Relaxed structures from a DFT study of interstitial N at the coincidence interface of B20 CoSi(001) with Ti-terminated TiN(111)

They can include metastable forms and reference structures, such as a clean host or a free molecule. Learned potentials proposed many of the starting structures, and made any amorphous part.

A periodic cell (Co72N46Si72Ti60), relaxed in r2SCAN with the first 54 atoms held:
250
Lattice="8.7644 0 0 -4.3822 13.1466 0 -0.7296 0.1152 23.0593" pbc="T T T"
N 1.45 0.997 18.618
N 7.294 0.954 18.637
N 2.917 3.534 18.581
N 0.014 3.611 18.566
N 5.823 3.569 18.634
N -1.472 6.168 18.585
N 1.44 6.208 18.599
N 4.365 6.162 18.616
N 4.38 0.949 18.683
N -2.945 8.817 18.679
N -0.006 8.824 18.674
N 2.901 8.774 18.662
N -1.475 11.44 18.699
N -4.361 11.509 18.673
N 1.457 11.472 18.734
Ti 2.895 5.268 19.647
Ti -1.435 2.768 19.661
Ti -1.472 7.897 19.737
Ti 2.973 10.552 19.706
Ti 0.004 0.122 19.779
Ti 2.877 0.099 19.753
Ti 4.371 2.693 19.843
Ti 1.453 2.789 19.82
Ti 5.835 5.296 19.815
Ti -0.015 5.352 19.8
Ti 4.337 7.865 19.83
Ti -2.953 10.542 19.849
Ti 1.444 7.903 19.906
Ti -0.01 10.596 19.942
Ti 1.472 13.241 19.915
Co -0.924 4.048 21.729
Co 3.558 4.154 21.725
Si 2.731 1.835 21.796
Si -1.687 6.347 21.818
Si 2.69 6.474 21.803
Si 6.923 1.785 21.872
Co -0.784 8.612 21.863
Co 3.519 8.699 21.856
Co -0.718 12.825 21.891
Co 3.406 12.785 21.879
Si -1.666 10.73 22
Si 2.469 10.727 22.034
Si 1.313 4.169 22.196
Si -3.056 12.839 22.184
Si 5.69 4.057 22.405
Si -3.041 8.518 22.393
Co 0.435 1.923 22.494
Co 0.453 6.366 22.608
Co 4.849 6.366 22.59
Si 1.326 8.508 22.609
Co 4.795 1.92 22.721
Co -3.926 10.729 22.677
Si 1.307 12.811 22.71
Co 0.402 10.696 22.89
Co -1.021 5.252 0.843
Co 3.343 5.26 0.802
Co 3.321 0.838 0.854
Co 7.773 0.877 0.941
Si -0.118 3.104 0.877
Si 4.199 3.126 0.889
Si -0.148 7.498 0.946
Si 4.259 7.518 0.93
Co -1.051 9.613 0.973
Co 3.363 9.65 1.012
Si 4.266 11.871 1.02
Si -0.184 11.888 1.052
Si 1.223 0.916 1.693
Si 1.227 5.286 1.668
Si 5.6 5.295 1.664
Si 5.588 0.926 1.777
Co 2.093 3.045 1.762
Co 6.495 3.056 1.78
Co -2.287 7.438 1.804
Co 2.107 7.434 1.808
Si -3.164 9.686 1.768
Si 1.219 9.67 1.86
Co -2.294 11.825 1.872
Co 2.106 11.831 1.903
Co -0.088 3.979 3.036
Co 4.286 3.982 3.029
Si 3.402 1.744 3.117
Si 7.806 1.752 3.136
Si -0.964 6.11 3.092
Si 3.423 6.114 3.087
Co -0.103 8.343 3.11
Co 4.293 8.357 3.101
Co -0.101 12.76 3.141
Co 4.302 12.763 3.132
Si -0.973 10.505 3.19
Si 3.432 10.517 3.202
Si 2.047 3.928 3.898
Si 6.432 3.932 3.903
Co 1.185 1.787 3.996
Co 5.554 1.787 3.996
Co 1.175 6.168 3.962
Co 5.556 6.167 3.957
Si -2.328 8.313 3.954
Si 2.058 8.31 3.962
Co -3.198 10.557 4.045
Si -2.338 12.7 3.991
Si 2.05 12.703 4.005
Co 1.173 10.559 4.053
Co 3.368 5.248 5.222
Co -1.005 5.251 5.232
Co 3.371 0.869 5.292
Co 7.769 0.876 5.289
Si -0.135 3.111 5.294
Si 4.238 3.105 5.282
Si -0.134 7.493 5.324
Si 4.258 7.5 5.312
Co -1.012 9.638 5.317
Co 3.379 9.638 5.313
Si -0.138 11.874 5.387
Si 4.258 11.879 5.381
Co 6.502 3.046 6.15
Si 1.23 5.303 6.09
Si 5.63 5.295 6.074
Si 1.232 0.917 6.166
Si 5.624 0.908 6.15
Co 2.106 3.042 6.159
Co -2.273 7.451 6.172
Co 2.101 7.46 6.167
Si -3.136 9.695 6.186
Si 1.243 9.692 6.181
Co 2.122 11.825 6.237
Co -2.272 11.824 6.265
Co -0.073 3.988 7.408
Co 4.314 3.986 7.379
Si 3.432 6.144 7.419
Si 3.421 1.728 7.534
Si -0.948 6.127 7.502
Co -0.071 8.366 7.47
Co 4.322 8.374 7.469
Co -0.06 12.742 7.52
Co -4.434 12.76 7.517
Si 7.847 1.755 7.566
Si -0.946 10.503 7.613
Si 3.456 10.521 7.605
Si 2.038 3.934 8.241
Co 5.603 1.793 8.327
Si 6.483 3.949 8.254
Co 1.165 6.202 8.308
Co 5.579 6.17 8.263
Si -2.289 8.287 8.347
Si 2.076 8.307 8.334
Co 1.191 1.821 8.442
Co 1.221 10.531 8.417
Si -2.328 12.678 8.42
Si 2.109 12.695 8.376
Co -3.194 10.542 8.483
Co 3.365 5.251 9.459
Si 4.281 3.158 9.628
Co -0.961 5.204 9.647
Co 3.386 0.836 9.728
Si 4.286 7.425 9.737
Co -0.957 9.531 9.745
Co 3.416 9.563 9.734
Co 7.864 0.846 9.772
Si -0.1 11.768 9.89
Si -0.081 7.402 9.964
Si -0.088 3.115 10.205
Si 4.296 11.742 10.156
Si 1.291 5.221 10.349
Si 5.442 5.219 10.307
Si 5.74 1 10.391
Co 2.237 3.137 10.464
Co 6.394 3.181 10.464
Co -2.287 7.224 10.5
Co 2.176 7.324 10.489
Si 1.277 9.57 10.529
Si 1.29 0.957 10.572
Si -3.108 9.443 10.553
Co -2.235 11.735 10.627
Co 2.064 11.849 10.572
N 4.367 0.909 11.47
Ti 4.355 2.678 12.442
Ti 2.911 5.327 12.429
Ti 4.363 8.03 12.445
Ti 2.921 0.102 12.534
Ti -0.045 5.377 12.495
Ti -1.506 8.06 12.533
Ti -0.017 10.606 12.526
Ti -4.402 13.134 12.538
Ti 1.402 2.69 12.617
Ti 7.304 2.663 12.59
Ti 1.44 8.029 12.617
Ti 2.892 10.59 12.563
Ti 5.883 5.383 12.66
Ti -2.955 10.663 12.712
Ti 1.403 13.149 12.689
N 4.375 4.482 13.644
N -0.025 1.774 13.74
N 2.901 1.835 13.713
N 5.82 1.824 13.733
N -1.456 4.419 13.684
N 1.441 4.49 13.663
N -0.031 7.106 13.679
N 2.909 7.104 13.678
N 5.82 7.158 13.699
N -1.49 9.764 13.743
N 4.35 9.72 13.754
N 1.444 9.757 13.775
N -0.044 12.336 13.764
N 2.906 12.311 13.78
N -2.958 12.375 13.796
Ti 1.434 0.947 14.946
Ti 7.294 0.935 14.95
Ti -0.028 3.598 14.924
Ti 2.927 3.61 14.867
Ti 5.819 3.57 14.889
Ti -1.475 6.212 14.902
Ti 1.45 6.206 14.866
Ti 4.35 6.217 14.876
Ti -2.943 8.838 14.943
Ti -0.031 8.85 14.937
Ti 2.908 8.834 14.936
Ti 4.355 0.97 14.968
Ti 1.437 11.446 14.973
Ti -1.464 11.473 14.975
Ti 4.338 11.48 14.995
N -0.012 5.348 16.144
N 2.91 5.343 16.13
N 5.824 5.344 16.148
N 1.459 2.715 16.157
N 4.367 2.71 16.156
N 7.283 2.705 16.158
N -1.48 7.963 16.182
N 1.439 7.968 16.183
N 4.364 7.963 16.177
N -2.935 10.586 16.225
N -0.02 10.584 16.228
N 2.898 10.572 16.219
N -4.399 13.219 16.206
N -1.467 13.214 16.209
N 1.437 13.211 16.218
Ti 0.002 1.826 17.404
Ti 2.911 1.832 17.421
Ti 5.823 1.818 17.422
Ti 1.439 4.446 17.355
Ti 4.39 4.443 17.399
Ti -1.483 4.471 17.402
Ti -0.005 7.084 17.416
Ti 2.903 7.09 17.416
Ti 5.816 7.079 17.425
Ti -2.936 12.327 17.434
Ti -1.469 9.723 17.486
Ti 1.434 9.718 17.484
Ti 4.37 9.707 17.465
Ti 0.002 12.329 17.508
Ti 2.903 12.358 17.473

A periodic cell (Co72N46Si72Ti60), relaxed in r2SCAN with the first 54 atoms held:
250
Lattice="8.7644 0 0 -4.3822 13.1466 0 -0.7296 0.1152 23.0593" pbc="T T T"
N 1.45 0.997 18.618
N 7.294 0.954 18.637
N 2.917 3.534 18.581
N 0.014 3.611 18.566
N 5.823 3.569 18.634
N -1.472 6.168 18.585
N 1.44 6.208 18.599
N 4.365 6.162 18.616
N 4.38 0.949 18.683
N -2.945 8.817 18.679
N -0.006 8.824 18.674
N 2.901 8.774 18.662
N -1.475 11.44 18.699
N -4.361 11.509 18.673
N 1.457 11.472 18.734
Ti 2.895 5.268 19.647
Ti -1.435 2.768 19.661
Ti -1.472 7.897 19.737
Ti 2.973 10.552 19.706
Ti 0.004 0.122 19.779
Ti 2.877 0.099 19.753
Ti 4.371 2.693 19.843
Ti 1.453 2.789 19.82
Ti 5.835 5.296 19.815
Ti -0.015 5.352 19.8
Ti 4.337 7.865 19.83
Ti -2.953 10.542 19.849
Ti 1.444 7.903 19.906
Ti -0.01 10.596 19.942
Ti 1.472 13.241 19.915
Co -0.924 4.048 21.729
Co 3.558 4.154 21.725
Si 2.731 1.835 21.796
Si -1.687 6.347 21.818
Si 2.69 6.474 21.803
Si 6.923 1.785 21.872
Co -0.784 8.612 21.863
Co 3.519 8.699 21.856
Co -0.718 12.825 21.891
Co 3.406 12.785 21.879
Si -1.666 10.73 22
Si 2.469 10.727 22.034
Si 1.313 4.169 22.196
Si -3.056 12.839 22.184
Si 5.69 4.057 22.405
Si -3.041 8.518 22.393
Co 0.435 1.923 22.494
Co 0.453 6.366 22.608
Co 4.849 6.366 22.59
Si 1.326 8.508 22.609
Co 4.795 1.92 22.721
Co -3.926 10.729 22.677
Si 1.307 12.811 22.71
Co 0.402 10.696 22.89
Co -1.042 5.257 0.845
Co 3.324 5.263 0.803
Co 3.301 0.842 0.853
Co 7.751 0.883 0.944
Si -0.14 3.106 0.877
Si 4.18 3.127 0.885
Si -0.168 7.499 0.945
Si 4.239 7.519 0.93
Co -1.071 9.618 0.973
Co 3.34 9.654 1.014
Si -0.203 11.889 1.049
Si 4.244 11.873 1.02
Si 1.198 0.922 1.694
Si 1.201 5.291 1.67
Si 5.575 5.299 1.666
Si 5.562 0.932 1.778
Co 2.067 3.053 1.757
Co 6.468 3.063 1.778
Co -2.314 7.445 1.802
Co 2.081 7.441 1.807
Si -3.189 9.691 1.769
Si 1.191 9.675 1.862
Co -2.32 11.834 1.867
Co 2.078 11.839 1.902
Co -0.13 3.988 3.035
Co 4.247 3.991 3.026
Si 3.361 1.753 3.116
Si 7.765 1.761 3.139
Si -1.006 6.117 3.095
Si 3.383 6.121 3.087
Co -0.147 8.353 3.108
Co 4.251 8.367 3.099
Co -0.143 12.771 3.136
Co 4.258 12.774 3.13
Si -1.015 10.514 3.189
Si 3.389 10.526 3.202
Si 2 3.938 3.894
Si 6.388 3.941 3.905
Co 1.136 1.8 3.996
Co 5.511 1.802 3.998
Co 1.127 6.179 3.962
Co 5.511 6.177 3.961
Si -2.375 8.323 3.953
Si 2.009 8.321 3.958
Co -3.246 10.572 4.043
Si -2.386 12.713 3.986
Si 2.002 12.715 4.004
Co 1.125 10.573 4.052
Co -1.065 5.262 5.238
Co 3.31 5.259 5.22
Co 3.31 0.885 5.289
Co 7.707 0.892 5.295
Si -0.198 3.122 5.301
Si 4.182 3.117 5.279
Si -0.198 7.503 5.321
Si 4.195 7.514 5.304
Co -1.074 9.655 5.318
Co 3.312 9.66 5.312
Si -0.199 11.89 5.38
Si 4.192 11.897 5.381
Co 2.035 3.061 6.146
Si 1.162 5.312 6.087
Si 5.563 5.303 6.078
Si 1.161 0.932 6.168
Si 5.564 0.931 6.155
Co 6.442 3.064 6.166
Co -2.339 7.465 6.179
Co 2.031 7.481 6.158
Si -3.204 9.716 6.179
Si 1.173 9.719 6.185
Co 2.05 11.85 6.246
Co -2.341 11.845 6.252
Co -0.164 4.007 7.43
Co 4.244 3.982 7.38
Si 3.354 6.153 7.401
Co 4.228 8.403 7.446
Si 3.352 1.749 7.509
Si -1.044 6.127 7.521
Co -0.162 8.393 7.465
Co -0.124 12.77 7.504
Co 4.236 12.783 7.523
Si 7.749 1.767 7.605
Si -1.024 10.541 7.611
Si 3.365 10.552 7.606
Si 1.953 3.926 8.232
Si 6.415 3.979 8.291
Co 1.094 6.195 8.289
Co 5.48 6.166 8.25
Si -2.401 8.334 8.329
Si 2 8.339 8.308
Co 1.084 1.837 8.444
Co 5.542 1.802 8.353
Co 1.12 10.58 8.437
Si -2.419 12.704 8.397
Si 2.028 12.724 8.415
Co -3.284 10.577 8.472
Co 3.263 5.246 9.432
Co 3.303 0.869 9.631
Si 4.18 3.107 9.632
Si -0.131 7.531 9.719
Si 4.172 7.46 9.69
Co 3.318 9.593 9.719
Co -0.977 5.236 9.753
Co -1.043 9.603 9.752
Co 7.705 0.87 9.868
Si -0.187 11.882 9.951
Si 4.197 11.784 10.14
Si -0.163 3.086 10.179
Si 5.263 5.189 10.289
Si 1.258 5.222 10.367
Co -2.423 7.277 10.4
Si 5.432 1.006 10.488
Co 2.169 3.116 10.464
Co 6.283 3.175 10.471
Co 2.062 7.349 10.463
Si -3.215 9.48 10.533
Si 1.195 9.592 10.541
Si 1.247 0.956 10.564
Co -2.324 11.787 10.623
Co 1.964 11.882 10.624
N -1.3 6.259 11.436
Ti 4.401 2.682 12.448
Ti 2.929 5.319 12.431
Ti 2.912 0.083 12.509
Ti 4.366 8.04 12.452
Ti -4.391 13.138 12.538
Ti 7.315 2.636 12.591
Ti 1.421 2.684 12.61
Ti -0.049 5.374 12.562
Ti 5.961 5.408 12.597
Ti -1.456 8.005 12.551
Ti 1.474 8.029 12.632
Ti -0.013 10.618 12.55
Ti 2.911 10.572 12.557
Ti -2.934 10.655 12.703
Ti 1.491 13.155 12.693
N 4.392 4.438 13.617
N -0.007 1.777 13.746
N 2.93 1.821 13.671
N 5.836 1.821 13.724
N -1.44 4.398 13.708
N 1.486 4.463 13.694
N 0.011 7.105 13.742
N 2.935 7.09 13.677
N 5.839 7.151 13.699
N -1.468 9.749 13.733
N -0.012 12.355 13.725
N 4.37 9.716 13.757
N 1.459 9.76 13.779
N 2.934 12.308 13.787
N -2.92 12.386 13.771
Ti 1.46 0.947 14.933
Ti 4.374 0.955 14.943
Ti 0 3.579 14.946
Ti 2.948 3.572 14.867
Ti 5.826 3.566 14.884
Ti -1.46 6.204 14.934
Ti 1.488 6.195 14.885
Ti 4.373 6.195 14.861
Ti -2.922 8.843 14.94
Ti 2.929 8.831 14.943
Ti 7.311 0.94 14.959
Ti -0.015 8.867 14.958
Ti -1.439 11.476 14.96
Ti 1.447 11.452 14.964
Ti 4.366 11.474 14.989
N 2.931 5.332 16.128
N 5.83 5.334 16.146
N 1.474 2.705 16.159
N 4.383 2.698 16.154
N 7.293 2.703 16.157
N 0.001 5.343 16.155
N -1.47 7.963 16.188
N 1.453 7.965 16.186
N 4.376 7.955 16.171
N -2.921 10.587 16.221
N -0.007 10.588 16.229
N 2.914 10.575 16.215
N -4.383 13.216 16.203
N -1.454 13.212 16.199
N 1.445 13.209 16.214
Ti 0.011 1.822 17.407
Ti 2.917 1.83 17.417
Ti 5.827 1.814 17.42
Ti 1.445 4.443 17.358
Ti 4.395 4.442 17.397
Ti -1.48 4.468 17.406
Ti 0.002 7.084 17.421
Ti 2.911 7.091 17.422
Ti 5.819 7.079 17.424
Ti -2.929 12.323 17.432
Ti -1.466 9.722 17.487
Ti 1.44 9.717 17.484
Ti 4.378 9.708 17.467
Ti 0.007 12.326 17.504
Ti 2.907 12.355 17.473

A periodic cell (Co72N46Si72Ti60), relaxed in r2SCAN with the first 54 atoms held:
250
Lattice="8.7644 0 0 -4.3822 13.1466 0 -0.7296 0.1152 23.0593" pbc="T T T"
N 1.45 0.997 18.618
N 7.294 0.954 18.637
N 2.917 3.534 18.581
N 0.014 3.611 18.566
N 5.823 3.569 18.634
N -1.472 6.168 18.585
N 1.44 6.208 18.599
N 4.365 6.162 18.616
N 4.38 0.949 18.683
N -2.945 8.817 18.679
N -0.006 8.824 18.674
N 2.901 8.774 18.662
N -1.475 11.44 18.699
N -4.361 11.509 18.673
N 1.457 11.472 18.734
Ti 2.895 5.268 19.647
Ti -1.435 2.768 19.661
Ti -1.472 7.897 19.737
Ti 2.973 10.552 19.706
Ti 0.004 0.122 19.779
Ti 2.877 0.099 19.753
Ti 4.371 2.693 19.843
Ti 1.453 2.789 19.82
Ti 5.835 5.296 19.815
Ti -0.015 5.352 19.8
Ti 4.337 7.865 19.83
Ti -2.953 10.542 19.849
Ti 1.444 7.903 19.906
Ti -0.01 10.596 19.942
Ti 1.472 13.241 19.915
Co -0.924 4.048 21.729
Co 3.558 4.154 21.725
Si 2.731 1.835 21.796
Si -1.687 6.347 21.818
Si 2.69 6.474 21.803
Si 6.923 1.785 21.872
Co -0.784 8.612 21.863
Co 3.519 8.699 21.856
Co -0.718 12.825 21.891
Co 3.406 12.785 21.879
Si -1.666 10.73 22
Si 2.469 10.727 22.034
Si 1.313 4.169 22.196
Si -3.056 12.839 22.184
Si 5.69 4.057 22.405
Si -3.041 8.518 22.393
Co 0.435 1.923 22.494
Co 0.453 6.366 22.608
Co 4.849 6.366 22.59
Si 1.326 8.508 22.609
Co 4.795 1.92 22.721
Co -3.926 10.729 22.677
Si 1.307 12.811 22.71
Co 0.402 10.696 22.89
Co -1.027 5.258 0.841
Co 3.337 5.265 0.8
Co 3.314 0.843 0.851
Co 7.765 0.883 0.94
Si -0.126 3.108 0.874
Si 4.194 3.131 0.883
Si -0.154 7.503 0.942
Si 4.253 7.524 0.926
Co -1.058 9.62 0.971
Co 3.355 9.656 1.01
Si -0.19 11.893 1.048
Si 4.258 11.876 1.018
Si 1.214 0.925 1.689
Si 1.219 5.294 1.664
Si 5.593 5.303 1.66
Si 5.579 0.934 1.774
Co 2.084 3.055 1.752
Co 6.486 3.065 1.773
Co -2.296 7.45 1.796
Co 2.098 7.445 1.803
Si -3.172 9.697 1.765
Si 1.211 9.68 1.859
Co -2.304 11.838 1.865
Co 2.096 11.842 1.9
Co -0.103 3.99 3.027
Co 4.273 3.993 3.019
Si 3.387 1.756 3.109
Si 7.791 1.764 3.131
Si -0.978 6.122 3.083
Si 3.412 6.127 3.077
Co -0.119 8.357 3.102
Co 4.279 8.372 3.092
Co -0.117 12.774 3.134
Co 4.285 12.777 3.127
Si -0.988 10.521 3.183
Si 3.417 10.532 3.197
Si 2.032 3.943 3.884
Si 6.418 3.946 3.895
Co 1.16 6.185 3.949
Co 5.543 6.182 3.946
Si -2.342 8.332 3.944
Co 1.166 1.801 3.985
Co 5.541 1.803 3.988
Si 2.044 8.33 3.952
Co -3.216 10.578 4.037
Co 1.156 10.58 4.045
Si -2.357 12.718 3.983
Si 2.032 12.721 4
Co -1.023 5.267 5.222
Co 3.355 5.267 5.207
Co 3.349 0.89 5.283
Co 7.743 0.897 5.288
Si -0.16 3.124 5.287
Si 4.223 3.123 5.267
Si -0.153 7.514 5.307
Si 4.241 7.523 5.294
Co -1.031 9.664 5.309
Co 3.356 9.667 5.307
Si -0.16 11.899 5.379
Si 4.232 11.905 5.378
Co 2.082 3.058 6.122
Co 6.48 3.065 6.147
Si 1.212 5.319 6.064
Si 5.609 5.313 6.062
Co 2.085 7.489 6.146
Si 1.202 0.938 6.162
Si 5.602 0.936 6.151
Co -2.295 7.477 6.158
Si -3.155 9.727 6.172
Si 1.218 9.732 6.174
Co 2.092 11.86 6.243
Co -2.3 11.855 6.252
Co -0.091 4.004 7.4
Co 4.3 3.993 7.367
Si 3.419 6.165 7.394
Co -0.111 8.401 7.445
Co 4.306 8.408 7.44
Si 3.396 1.755 7.509
Si -0.986 6.133 7.468
Co -4.481 12.794 7.519
Co -0.081 12.781 7.507
Si 7.797 1.775 7.596
Si -0.975 10.554 7.605
Si 3.422 10.56 7.597
Si 2.049 3.92 8.185
Si 6.452 3.958 8.262
Co 1.15 6.223 8.253
Co 5.556 6.188 8.253
Si -2.319 8.336 8.328
Si 2.058 8.372 8.277
Co 1.133 1.846 8.437
Co 5.579 1.814 8.352
Co 1.172 10.594 8.426
Si -2.372 12.715 8.402
Si 2.073 12.735 8.413
Co -3.231 10.584 8.471
Co 3.334 5.258 9.425
Co 3.344 0.892 9.641
Co -1.014 5.225 9.625
Si 4.23 3.15 9.655
Si -0.157 7.504 9.687
Si 4.29 7.467 9.698
Co -0.98 9.624 9.738
Co 3.404 9.595 9.7
Co 7.748 0.878 9.86
Si -0.139 11.898 9.951
Si 4.244 11.78 10.147
Si -0.145 3.103 10.225
Si 1.204 5.157 10.194
Si 5.397 5.253 10.316
Co 2.175 7.432 10.371
Si 5.48 1.025 10.488
Co 2.187 3.15 10.458
Co 6.327 3.185 10.482
Co -2.285 7.271 10.47
Si -3.134 9.481 10.537
Si 1.26 9.591 10.524
Si 1.281 0.964 10.561
Co -2.278 11.791 10.627
Co 2.012 11.891 10.627
N 1.332 6.27 11.555
Ti 2.928 5.339 12.393
Ti 4.382 8.027 12.444
Ti 2.904 0.076 12.522
Ti 4.394 2.666 12.454
Ti -1.526 8.044 12.54
Ti -0.009 10.611 12.536
Ti -4.396 13.14 12.529
Ti 1.411 2.674 12.613
Ti 7.302 2.653 12.593
Ti -0.007 5.323 12.582
Ti 1.423 7.976 12.634
Ti 2.903 10.565 12.565
Ti 5.887 5.35 12.661
Ti -2.946 10.653 12.71
Ti 1.481 13.151 12.693
N 4.382 4.44 13.637
N -0.019 1.774 13.746
N 2.921 1.823 13.676
N 5.829 1.81 13.732
N -1.462 4.408 13.724
N 1.458 4.463 13.7
N -0.049 7.09 13.739
N 2.916 7.099 13.7
N 5.819 7.135 13.706
N -1.478 9.753 13.739
N -0.021 12.347 13.724
N 4.356 9.712 13.757
N 1.445 9.753 13.78
N 2.927 12.306 13.787
N -2.928 12.388 13.772
Ti 1.457 0.946 14.935
Ti 4.36 0.955 14.945
Ti 2.939 3.582 14.865
Ti 5.819 3.553 14.899
Ti -1.488 6.203 14.933
Ti 1.456 6.194 14.915
Ti 4.362 6.202 14.883
Ti -2.942 8.837 14.944
Ti 2.91 8.842 14.941
Ti 7.303 0.931 14.959
Ti -0.039 3.569 14.954
Ti -0.028 8.86 14.952
Ti -1.449 11.475 14.959
Ti 1.434 11.45 14.964
Ti 4.358 11.476 14.989
N 2.92 5.33 16.137
N 1.466 2.706 16.16
N 4.368 2.693 16.16
N 7.286 2.691 16.17
N -0.013 5.34 16.161
N 5.819 5.333 16.155
N -1.479 7.962 16.186
N 1.442 7.968 16.189
N 4.366 7.956 16.175
N -2.928 10.586 16.221
N -0.015 10.585 16.227
N 2.908 10.577 16.216
N -4.389 13.216 16.204
N -1.459 13.21 16.201
N 1.44 13.208 16.215
Ti 0.008 1.82 17.409
Ti 2.913 1.828 17.42
Ti 5.826 1.814 17.421
Ti 1.443 4.441 17.362
Ti 4.389 4.441 17.401
Ti -1.482 4.47 17.407
Ti -0.004 7.084 17.424
Ti 2.905 7.091 17.421
Ti 5.815 7.079 17.429
Ti -2.933 12.325 17.433
Ti -1.47 9.723 17.485
Ti 1.436 9.714 17.483
Ti 4.373 9.706 17.468
Ti 0.004 12.328 17.504
Ti 2.904 12.352 17.473
